Relaxed point defects in HgCd2Te3 (Cc)

Each is one defect in a periodic cell, named by the atoms that it adds and removes. Nearby atoms may have rearranged, and its site needn't be the most stable one. Unless it was free, the lattice is the bulk crystal's, which may come from another functional.

One Hg vacancy (Cd20Hg9Te30), relaxed in r2SCAN+rVV10:
59
Lattice="10.6501 0 -7.5305 9.311 6.9147 7.5294 18.6219 0 15.0588" pbc="T T T"
Cd 13.304 1.138 -3.9
Te 8.019 1.144 -2.86
Te 15.95 1.154 -2.843
Hg 7.998 1.146 -0.03
Hg 15.962 1.149 0.001
Cd 11.993 3.473 0.006
Cd 19.891 3.566 0.04
Te 18.798 6.027 0.784
Te 2.379 1.15 0.851
Te 18.645 1.165 0.927
Te 14.665 3.489 0.943
Te 10.668 1.15 0.958
Hg 18.628 5.753 3.532
Cd 10.639 1.156 3.797
Cd 18.611 1.156 3.758
Cd 6.677 3.46 3.78
Cd 14.635 3.472 3.776
Cd 22.623 3.478 3.769
Te 21.292 1.148 4.698
Te 13.32 1.152 4.731
Te 25.289 3.436 4.723
Te 9.339 3.483 4.716
Te 17.316 3.488 4.686
Te 13.284 5.764 4.723
Te 21.269 5.774 4.701
Hg 21.31 1.139 7.54
Cd 17.298 3.476 7.519
Cd 21.286 5.739 7.529
Hg 13.281 1.154 7.592
Cd 25.437 3.463 7.58
Cd 29.179 5.663 7.601
Cd 13.24 5.893 7.579
Te 28.099 3.212 8.357
Te 15.986 1.155 8.485
Te 23.989 1.154 8.459
Te 19.95 3.443 8.514
Te 11.959 3.49 8.469
Te 23.966 5.735 8.467
Te 15.945 5.773 8.472
Cd 27.946 3.451 11.134
Cd 23.954 1.139 11.295
Cd 16.087 1.158 11.331
Hg 15.979 5.748 11.323
Hg 23.928 5.735 11.308
Hg 31.938 5.727 11.291
Cd 19.889 3.344 11.363
Te 30.587 3.429 12.234
Te 26.625 5.734 12.21
Te 34.614 5.777 12.238
Te 22.596 3.433 12.263
Te 18.647 5.75 12.267
Te 18.601 1.173 12.572
Cd 26.598 5.749 15.042
Cd 22.557 3.323 15.123
Cd 34.737 5.766 15.093
Te 25.26 3.445 16
Te 21.269 5.732 15.986
Te 29.257 5.764 16.037
Hg 29.173 5.951 18.892

Na in place of one Cd atom (Cd15Hg8NaTe24, charge +1), loosely relaxed in r2SCAN+rVV10:
48
Lattice="-6.6579 -6.9147 7.5303 -6.6579 6.9147 7.5303 -9.311 -6.9147 -7.5294" pbc="T T T"
Hg -10.571 -8.073 -3.735
Te -11.691 -5.648 -2.907
Te -7.908 -3.51 -2.83
Cd -12.09 -10.311 -0.117
Hg -12.104 -5.887 -0.12
Cd -8.087 -3.641 0.011
Cd -12.034 -1.152 -0.026
Cd -15.979 -3.525 0.064
Cd -3.933 -1.156 0.054
Te -13.855 -8.077 0.248
Te -9.287 -1.161 0.796
Te -13.267 -3.505 0.939
Te -9.451 -5.876 0.969
Te -1.285 -1.18 0.952
Te -5.455 -3.336 1.088
Hg -9.935 -1.099 3.438
Cd -17.191 -10.196 3.607
Cd -17.17 -5.938 3.653
Cd -13.172 1.133 3.727
Cd -9.191 -5.689 3.769
Cd -13.183 -3.457 3.752
Cd -9.214 3.337 3.779
Cd -5.113 -3.483 3.916
Cd -5.071 1.152 3.887
Hg -13.147 -8.083 4.396
Te -18.377 -3.578 4.629
Te -18.643 -8.072 4.697
Te -10.431 -8.08 4.742
Te -14.55 -5.737 4.726
Te -14.519 -1.158 4.703
Te -6.567 3.393 4.744
Te -6.57 -5.742 4.764
Te -10.558 -3.471 4.869
Te -10.587 1.171 4.932
Te -5.992 -1.15 5.354
Na -8.919 -1.089 6.466
Cd -14.567 -1.13 7.515
Hg -14.755 -5.561 7.584
Hg -6.775 -5.683 7.654
Cd -10.583 -3.635 7.871
Hg -10.5 1.378 8.164
Te -7.86 -3.23 8.371
Te -11.909 -1.145 8.447
Te -7.795 0.951 8.408
Te -19.961 -5.734 8.451
Te -16.111 -3.315 8.51
Te -12.082 -5.868 8.593
Hg -12.039 -1.165 11.27

Na in place of one Cd atom (Cd31Hg16NaTe48, charge -1), relaxed in r2SCAN+rVV10:
96
Lattice="-7.9844 -13.8294 0.0004 -7.9844 13.8294 0.0004 5.3313 0 -15.0601" pbc="T T T"
Cd 1.34 -1.173 -15.051
Cd -2.63 5.769 -15.053
Hg -2.696 -12.648 -15.01
Hg 1.365 -5.819 -14.998
Hg -6.576 -5.733 -15.023
Cd -2.663 -3.443 -15.028
Cd -6.658 -1.14 -15.049
Cd 1.349 3.428 -15.038
Cd -6.596 3.467 -15.023
Te -4.037 -10.414 -14.061
Te 0.063 -8.096 -14.102
Te -3.981 -5.689 -14.058
Te 0.012 -3.469 -14.108
Te -7.976 -3.443 -14.101
Te 4.001 -1.179 -14.124
Te -3.992 -1.13 -14.123
Te 0.015 1.13 -14.103
Te -7.979 1.167 -14.113
Te -3.941 3.466 -14.095
Te 0.032 5.766 -14.138
Te -3.942 8.073 -14.1
Cd -3.993 -10.405 -11.285
Cd -4.004 -5.73 -11.285
Cd -7.972 -3.453 -11.289
Cd 0.005 -3.474 -11.292
Hg -3.977 -1.142 -11.305
Cd 0.009 1.146 -11.29
Cd -7.988 1.169 -11.298
Cd -3.969 3.464 -11.282
Hg -7.932 5.761 -11.328
Hg 0.038 5.763 -11.325
Cd -3.975 8.06 -11.288
Hg -3.977 12.664 -11.309
Te -1.328 -5.775 -10.356
Te -5.321 1.166 -10.353
Te -1.311 3.456 -10.35
Te -1.312 8.066 -10.36
Te -5.296 -8.069 -10.35
Te -5.325 -3.431 -10.327
Te -1.317 -1.159 -10.339
Te -9.3 -1.148 -10.339
Te 2.663 1.125 -10.341
Te -9.311 3.467 -10.338
Te -5.291 5.762 -10.325
Te -5.318 10.355 -10.339
Hg -5.313 -12.713 -7.528
Cd -5.322 -8.066 -7.538
Hg -9.297 -5.774 -7.534
Hg -1.325 -5.769 -7.542
Cd -5.301 -3.416 -7.524
Cd -9.31 -1.158 -7.525
Cd -1.327 -1.145 -7.523
Hg -5.305 1.161 -7.531
Cd -9.312 3.46 -7.525
Cd -1.315 3.463 -7.535
Cd -5.322 5.765 -7.518
Cd -5.303 10.36 -7.523
Te -6.64 -10.384 -6.613
Te -2.665 -8.071 -6.571
Te -6.625 -5.736 -6.623
Te -10.635 -3.461 -6.57
Te -2.65 -3.449 -6.571
Te 1.331 -1.177 -6.573
Te -6.652 -1.138 -6.571
Te -10.634 1.148 -6.572
Te -2.645 1.163 -6.57
Te -6.653 3.466 -6.571
Te -2.661 5.757 -6.606
Te -6.645 8.066 -6.57
Cd -6.65 -10.367 -3.8
Cd -6.647 -5.776 -3.814
Cd -10.649 1.155 -3.751
Hg -2.581 5.77 -3.781
Cd -6.635 8.055 -3.75
Cd -10.634 -3.486 -3.744
Cd -2.659 -3.465 -3.747
Hg -6.657 -1.167 -3.736
Cd -2.651 1.173 -3.745
Cd -6.625 3.465 -3.75
Hg -10.671 5.773 -3.734
Hg -6.653 12.692 -3.738
Te -7.935 -8.067 -2.916
Te -4.005 -5.746 -2.791
Te -7.975 -3.481 -2.802
Te -11.961 -1.165 -2.812
Te -3.978 -1.145 -2.812
Te -7.979 1.165 -2.825
Te 0.008 1.167 -2.801
Te -11.985 3.445 -2.796
Te -3.977 3.475 -2.805
Te -7.983 5.759 -2.812
Te -3.982 8.048 -2.806
Te -7.978 10.359 -2.817
Na -8.002 -8.067 -0.024
Hg -7.963 1.154 0.001
Cd -7.96 10.37 -0.001

Sb in place of one Te atom (Cd16Hg8SbTe23, charge +1), relaxed in r2SCAN+rVV10:
48
Lattice="-6.6579 -6.9147 7.5303 -6.6579 6.9147 7.5303 -9.311 -6.9147 -7.5294" pbc="T T T"
Hg -10.604 -8.019 -3.799
Te -7.933 -3.496 -2.855
Te -11.758 -5.684 -2.819
Hg -15.903 -12.749 -0.052
Cd -12.05 -10.323 -0.11
Cd -15.885 -3.412 -0.051
Hg -12.175 -5.966 0.022
Cd -8.073 -3.52 -0.002
Cd -11.971 -1.154 -0.032
Cd -3.97 -1.137 -0.019
Sb -13.741 -8.155 0.303
Te -9.431 -5.794 0.885
Te -13.25 -3.468 0.889
Te -1.316 -1.166 0.897
Te -9.305 -1.149 0.933
Te -5.442 -3.321 1.015
Cd -17.247 -10.294 3.712
Cd -17.238 -5.845 3.717
Cd -9.216 -5.741 3.669
Cd -13.257 -3.434 3.69
Hg -9.894 -1.155 3.651
Cd -13.232 1.136 3.702
Cd -5.128 -3.449 3.834
Cd -5.102 1.137 3.855
Hg -13.239 -8.048 4.33
Te -18.415 -3.505 4.63
Te -18.615 -8.065 4.679
Te -10.504 -8.063 4.675
Te -14.599 -5.705 4.708
Te -6.585 -5.718 4.66
Te -14.565 -1.144 4.66
Te -6.588 3.401 4.669
Te -10.63 -3.562 4.768
Te -10.619 1.236 4.799
Te -5.989 -1.162 5.303
Cd -14.665 -1.112 7.472
Hg -14.726 -5.666 7.587
Cd -10.802 -3.546 7.612
Hg -10.883 1.235 7.682
Cd -7.225 -1.119 7.983
Te -19.916 -5.754 8.422
Te -16.061 -3.368 8.438
Te -8.133 -3.645 8.46
Te -12.03 -1.177 8.463
Te -8.161 1.376 8.468
Te -12.068 -5.862 8.563
Cd -15.884 -3.493 11.233
Hg -11.998 -1.158 11.302

Sb in place of one Te atom (Cd32Hg16SbTe47, charge -1), relaxed in r2SCAN+rVV10:
96
Lattice="-7.9844 -13.8294 0.0004 -7.9844 13.8294 0.0004 5.3313 0 -15.0601" pbc="T T T"
Hg -6.636 -5.77 -15.056
Cd -6.648 -1.18 -15.052
Cd 1.345 -1.147 -15.052
Cd 1.334 3.454 -15.051
Hg -2.619 -12.643 -15.037
Cd -2.672 -8.049 -15.048
Cd -2.605 -3.459 -15.042
Hg -2.643 1.15 -15.047
Cd -2.678 5.793 -15.043
Cd -2.65 10.378 -15.048
Hg 1.232 -5.953 -14.946
Sb -0.057 -8.199 -14.245
Te -4.009 -10.364 -14.101
Te -3.989 -5.738 -14.105
Te -7.981 -3.467 -14.102
Te 0.045 -3.454 -14.119
Te -3.984 -1.166 -14.125
Te 4.011 -1.137 -14.126
Te -7.947 1.124 -14.1
Te 0.016 1.152 -14.103
Te -3.962 3.458 -14.104
Te -0.003 5.756 -14.122
Te -4 8.097 -14.125
Hg -7.943 5.753 -11.566
Cd -3.935 -10.38 -11.28
Cd -3.938 -5.757 -11.287
Cd -7.96 -3.466 -11.286
Cd -0.006 -3.472 -11.307
Hg -3.98 -1.141 -11.301
Cd -8.009 1.179 -11.279
Cd 0.005 1.153 -11.287
Cd -3.986 3.497 -11.283
Hg 0.033 5.766 -11.298
Cd -3.989 8.037 -11.318
Hg -3.987 12.657 -11.301
Te -5.292 -8.067 -10.353
Te -1.283 -5.796 -10.367
Te -9.301 -1.162 -10.353
Te -5.322 1.17 -10.371
Te 2.67 1.153 -10.363
Te -1.327 8.068 -10.361
Te -5.307 -3.463 -10.342
Te -1.317 -1.153 -10.345
Te -9.285 3.486 -10.318
Te -1.322 3.457 -10.343
Te -5.336 5.77 -10.332
Te -5.32 10.35 -10.349
Hg -1.325 -5.761 -7.571
Hg -5.311 1.16 -7.555
Hg -5.313 -12.673 -7.545
Cd -5.306 -8.063 -7.54
Hg -9.292 -5.768 -7.541
Cd -5.306 -3.459 -7.527
Cd -9.304 -1.17 -7.543
Cd -1.326 -1.139 -7.531
Cd -9.31 3.452 -7.516
Cd -1.309 3.461 -7.528
Cd -5.327 5.769 -7.532
Cd -5.31 10.362 -7.534
Te -6.643 -10.361 -6.574
Te -2.653 -8.066 -6.579
Te -6.637 -5.762 -6.575
Te -10.639 -3.461 -6.572
Te -2.649 -3.444 -6.588
Te -6.645 -1.154 -6.593
Te 1.338 -1.158 -6.594
Te -10.632 1.133 -6.595
Te -2.652 1.163 -6.575
Te -6.647 3.462 -6.567
Te -2.662 5.758 -6.609
Te -6.648 8.072 -6.567
Cd -6.603 -5.771 -3.753
Cd -10.628 -3.47 -3.751
Cd -2.645 -3.45 -3.776
Hg -6.639 -1.162 -3.764
Cd -10.632 1.132 -3.785
Cd -2.653 1.164 -3.755
Hg -2.63 5.767 -3.792
Cd -6.66 8.061 -3.75
Hg -6.642 12.686 -3.767
Cd -6.626 -10.357 -3.745
Cd -6.65 3.464 -3.748
Hg -10.687 5.814 -3.747
Te -7.981 -8.058 -2.824
Te -3.971 -5.707 -2.779
Te -7.973 -3.474 -2.811
Te -11.963 -1.163 -2.813
Te -3.975 -1.144 -2.815
Te -7.976 1.149 -2.821
Te 0.008 1.167 -2.817
Te -11.945 3.431 -2.841
Te -3.987 3.463 -2.813
Te -7.992 5.762 -2.809
Te -3.991 8.063 -2.826
Te -7.974 10.376 -2.813
Cd -11.949 3.44 -0.005

One Te vacancy (Cd16Hg8Te23, charge +2), relaxed in r2SCAN+rVV10:
47
Lattice="-6.6579 -6.9147 7.5303 -6.6579 6.9147 7.5303 -9.311 -6.9147 -7.5294" pbc="T T T"
Hg -10.569 -8.065 -3.751
Te -11.987 -5.782 -2.909
Te -8.02 -3.542 -2.81
Hg -11.645 -5.207 -0.243
Cd -7.973 -3.484 0.033
Cd -12.009 -1.135 0.042
Cd -3.942 -1.14 0.013
Te -5.318 -3.409 0.938
Te -9.323 -1.167 0.896
Te -9.256 -5.815 0.978
Te -13.348 -3.437 0.987
Te -1.302 -1.169 0.954
Cd -5.36 -3.505 3.749
Hg -9.316 -1.147 3.702
Cd -5.37 1.202 3.749
Cd -17.341 -10.331 3.774
Cd -17.348 -5.804 3.76
Cd -9.359 -5.726 3.801
Cd -13.225 -3.466 3.81
Cd -13.22 1.15 3.785
Cd -9.348 3.417 3.806
Hg -13.367 -8.056 4.485
Te -18.643 -3.438 4.63
Te -6.618 -1.151 4.633
Te -18.65 -8.067 4.746
Te -10.621 -8.069 4.71
Te -6.676 -5.783 4.66
Te -14.695 -5.675 4.739
Te -10.606 -3.429 4.746
Te -14.582 -1.151 4.663
Te -10.608 1.123 4.745
Te -6.671 3.479 4.676
Cd -18.313 -3.989 7.3
Cd -7.29 -1.136 7.288
Hg -6.71 -5.811 7.444
Cd -14.573 -1.146 7.448
Cd -6.657 3.481 7.462
Hg -14.654 -5.737 7.613
Cd -10.652 -3.486 7.569
Hg -10.711 1.177 7.587
Te -20.026 -5.761 8.498
Te -11.969 -5.783 8.468
Te -7.969 -3.504 8.493
Te -15.925 -3.378 8.514
Te -11.956 -1.169 8.467
Te -7.992 1.224 8.485
Hg -11.983 -1.153 11.282

One Te vacancy (Cd16Hg8Te23), relaxed in r2SCAN+rVV10:
47
Lattice="-6.6579 -6.9147 7.5303 -6.6579 6.9147 7.5303 -9.311 -6.9147 -7.5294" pbc="T T T"
Hg -10.721 -8.012 -3.825
Te -11.91 -5.704 -2.724
Hg -8.107 -2.594 -2.695
Cd -3.934 -1.047 -0.228
Cd -11.958 -10.154 -0.021
Cd -15.783 -7.974 -0.033
Cd -15.899 -3.45 -0.014
Cd -11.915 -1.103 -0.007
Hg -12.12 -5.895 0.185
Cd -8.011 -3.349 0.304
Te -9.307 -5.729 0.883
Te -13.246 -3.395 0.945
Te -5.274 -3.352 0.866
Te -1.323 -1.156 0.884
Te -9.254 -0.954 0.93
Te -13.333 -8.121 1.278
Cd -12.962 0.642 3.536
Cd -17.536 -10.279 3.704
Cd -5.307 -3.427 3.709
Cd -5.234 1.183 3.703
Cd -9.393 -5.872 3.756
Cd -17.076 -5.64 3.769
Cd -13.305 -3.553 3.792
Hg -9.306 -1.088 3.804
Te -10.929 -8.069 4.548
Te -14.427 -6.013 4.533
Te -18.589 -7.906 4.698
Te -6.685 -5.703 4.668
Te -18.61 -3.443 4.684
Te -10.593 -3.443 4.67
Te -14.656 -1.203 4.69
Te -6.591 -1.104 4.676
Te -10.552 1.292 4.722
Te -6.602 3.463 4.684
Hg -14.582 -5.55 7.247
Hg -6.678 -5.762 7.521
Cd -10.555 -3.46 7.501
Cd -14.572 -1.105 7.527
Hg -10.649 1.169 7.596
Te -19.923 -5.66 8.389
Te -11.937 -5.728 8.42
Te -15.936 -3.394 8.444
Te -7.88 -3.37 8.46
Te -11.914 -1.166 8.472
Te -7.941 1.182 8.455
Cd -15.925 -3.23 11.289
Hg -12.003 -1.096 11.325

One Te vacancy (Cd16Hg8Te23, charge -2), relaxed in r2SCAN+rVV10:
47
Lattice="-6.6579 -6.9147 7.5303 -6.6579 6.9147 7.5303 -9.311 -6.9147 -7.5294" pbc="T T T"
Hg -10.7 -7.851 -3.659
Cd -10.547 -3.514 -3.62
Te -7.864 -3.241 -2.826
Te -11.987 -5.669 -2.533
Cd -3.971 -1.119 -0.152
Cd -8.062 -3.576 0.008
Cd -11.91 -1.216 0.041
Hg -15.948 -12.607 0.066
Cd -15.848 -3.333 0.104
Hg -13.524 -6.501 0.446
Te -9.577 -5.775 0.868
Te -9.216 -1.122 0.936
Te -13.194 -3.523 0.968
Te -5.349 -3.365 0.973
Te -1.353 -1.084 0.99
Hg -12.967 -8.964 2.194
Cd -9.315 -5.827 3.665
Cd -5.175 1.201 3.736
Cd -13.403 -3.522 3.797
Cd -5.285 -3.427 3.821
Hg -9.373 -1.152 3.784
Cd -17.175 -5.658 3.932
Cd -13.39 1.24 3.885
Te -14.458 -6.04 4.502
Te -10.814 -8.037 4.578
Te -18.559 -8.027 4.729
Te -6.661 -5.718 4.732
Te -10.644 -3.489 4.708
Te -6.623 -1.077 4.705
Te -10.636 1.216 4.708
Te -14.628 -1.15 4.752
Te -6.615 3.449 4.772
Te -18.607 -3.361 4.862
Hg -14.566 -5.764 7.283
Cd -10.518 -3.398 7.536
Cd -6.668 -0.909 7.532
Cd -14.659 -1.008 7.598
Hg -10.712 1.23 7.559
Cd -18.502 -3.565 7.69
Te -11.892 -5.712 8.436
Te -19.921 -5.854 8.547
Te -15.798 -3.479 8.485
Te -7.835 -3.288 8.547
Te -11.942 -1.136 8.504
Te -8.044 1.333 8.579
Cd -15.944 -3.338 11.35
Hg -11.948 -1.13 11.382

One Te vacancy (Cd16Hg8Te23, charge -1, atomic moments summing to 0.5 μB), loosely relaxed in r2SCAN+rVV10:
47
Lattice="-6.6579 -6.9147 7.5303 -6.6579 6.9147 7.5303 -9.311 -6.9147 -7.5294" pbc="T T T"
Hg -10.691 -7.96 -3.673
Cd -10.511 -3.507 -3.515
Te -7.806 -3.143 -2.952
Te -11.981 -5.733 -2.56
Cd -7.98 -3.443 -0.16
Cd -4.014 -1.122 -0.169
Cd -11.935 -1.153 0.025
Hg -15.948 -12.722 0.054
Cd -15.925 -3.398 0.056
Cd -12.009 -10.392 0.19
Hg -12.274 -6.054 0.448
Te -9.329 -5.702 0.919
Te -9.26 -1.136 0.936
Te -13.304 -3.398 1.031
Te -5.33 -3.394 0.97
Te -1.41 -1.15 0.991
Hg -12.937 -8.403 1.92
Cd -9.319 -5.838 3.754
Cd -5.273 -3.467 3.805
Hg -9.387 -1.153 3.774
Cd -5.221 1.196 3.782
Cd -13.417 -3.54 3.875
Cd -13.422 1.268 3.915
Cd -17.161 -5.71 3.983
Te -10.866 -8.046 4.542
Te -14.451 -6.067 4.508
Te -18.603 -8.051 4.737
Te -10.653 -3.491 4.727
Te -6.61 -1.123 4.744
Te -10.657 1.192 4.722
Te -6.662 -5.741 4.751
Te -14.644 -1.145 4.753
Te -6.66 3.445 4.758
Te -18.619 -3.411 4.874
Hg -14.637 -5.772 7.272
Cd -7.072 -1.113 7.481
Cd -10.612 -3.492 7.56
Cd -14.661 -1.107 7.582
Hg -10.686 1.193 7.56
Te -11.987 -5.77 8.488
Te -15.921 -3.491 8.478
Te -11.955 -1.167 8.5
Te -19.97 -5.816 8.583
Te -7.953 -3.486 8.633
Te -7.985 1.247 8.619
Cd -15.99 -3.357 11.345
Hg -11.976 -1.145 11.356
